Relaxed structures from a DFT study of the aqueous cleavage of the Si-N bond of Si(OH)3-N(SiH3)2 (a cluster model of silicon nitride) by HF2⁻; 3 further explicit waters

They can include metastable forms and fragments. Learned potentials proposed many of the starting structures.

The reactants' complex (2 F, 16 H, 1 N, 6 O and 3 Si atoms, charge -1, singlet), relaxed in B3LYP-D4 in a continuum of water:
28
pbc="F F F"
O 0.192 -0.496 1.569
Si -0.245 -0.703 0.007
O -1.875 -0.732 -0.17
O 0.394 0.483 -0.938
N 0.396 -2.224 -0.472
Si 1.38 -3.156 0.628
Si 0.098 -2.862 -2.068
F -1.753 2.994 1.202
F -3.156 1.174 1.202
O 0.561 2.071 2.255
O -0.979 2.725 -1.332
O 2.432 2.019 0.184
H 0.328 0.439 1.894
H -2.394 -0.04 0.303
H -0.166 1.286 -1.139
H 1.762 -4.394 -0.1
H 2.617 -2.438 1.021
H 0.641 -3.539 1.855
H -0.7 -1.874 -2.831
H 1.373 -3.117 -2.786
H -0.649 -4.144 -2.004
H -2.51 2.036 1.22
H -0.259 2.478 1.892
H 1.253 2.234 1.575
H -1.302 2.907 -0.415
H -1.78 2.625 -1.868
H 2.542 2.802 -0.377
H 1.8 1.444 -0.305

The products' complex (2 F, 16 H, 1 N, 6 O and 3 Si atoms, charge -1, singlet), relaxed in B3LYP-D4 in a continuum of water:
28
pbc="F F F"
O 1.322 0.596 1.586
Si 0.355 -0.041 2.717
O -0.126 -1.566 2.452
O -0.912 0.92 3.055
N 1.118 -0.436 -1.756
Si 0.191 -0.714 -3.183
Si 2.313 -1.442 -1.025
F 1.273 -0.178 4.04
F 0.158 1.906 -0.242
O -0.865 3.272 1.752
O -1.647 -1.916 0.295
O -2.121 0.639 -0.459
H 0.898 1.129 0.843
H 0.813 0.381 -1.208
H -1.754 3.582 1.523
H -1.032 -1.535 -2.958
H -0.246 0.588 -3.746
H 1.027 -1.437 -4.175
H 2.811 -2.365 -2.078
H 1.804 -2.278 0.095
H 3.447 -0.637 -0.507
H -0.935 1.831 2.652
H -1.823 -1 -0.049
H -0.502 2.874 0.916
H -1.147 -2.358 -0.407
H -2.463 0.772 -1.354
H -1.264 1.145 -0.423
H -0.693 -1.735 1.646

An intermediate (2 F, 16 H, 1 N, 6 O and 3 Si atoms, charge -1, singlet), relaxed in B3LYP-D4 in a continuum of water:
28
pbc="F F F"
O 0.63 -0.945 -1.377
Si -0.024 0.461 -0.702
O -0.044 -0.296 0.889
O -1.707 0.631 -0.623
N 1.017 1.761 -0.145
Si 1.257 3.163 -1.146
Si 1.822 1.575 1.386
F -0.059 1.185 -2.308
F -1.709 0.034 2.582
O -3.09 -1.691 -0.112
O -0.885 -3.231 -0.884
O 0.628 -2.925 1.399
H 0.82 -0.855 -2.322
H -1.004 -0.092 1.84
H -2.631 -0.828 -0.26
H -0.018 3.79 -1.574
H 2.095 2.918 -2.348
H 1.974 4.184 -0.335
H 2.583 0.306 1.503
H 0.941 1.723 2.572
H 2.83 2.667 1.483
H -2.081 1.081 -1.394
H -1.724 -2.799 -0.6
H -3.223 -1.735 0.847
H -0.339 -2.47 -1.188
H 0.096 -3.22 0.62
H 1.539 -3.185 1.193
H 0.306 -1.21 1.004

An intermediate (2 F, 16 H, 1 N, 6 O and 3 Si atoms, charge -1, singlet), relaxed in B3LYP-D4 in a continuum of water:
28
pbc="F F F"
O 1.235 2.44 0.937
Si -0.062 2.079 -0.05
O -1.537 1.783 0.61
O 0.164 1.765 -1.681
N 0.567 0.139 0.208
Si 0.94 -0.241 1.925
Si 1.917 -0.284 -0.91
F -0.426 3.716 -0.323
F -1.331 -1.774 -0.612
O -2.662 -0.6 1.238
O -1.684 -0.184 -2.704
O 0.332 -3.759 -0.258
H 1.336 3.383 1.134
H -1.859 0.889 0.878
H 0.097 2.545 -2.253
H 0.726 -1.697 2.102
H 2.358 0.076 2.182
H 0.04 0.505 2.824
H 1.372 -0.749 -2.196
H 2.83 0.864 -1.055
H 2.662 -1.398 -0.269
H -2.208 -1.168 0.553
H -0.213 -0.491 -0.087
H -2.488 -1.024 2.091
H -1.064 0.528 -2.454
H -1.593 -0.829 -1.96
H 0.857 -3.505 0.515
H -0.305 -3.006 -0.384
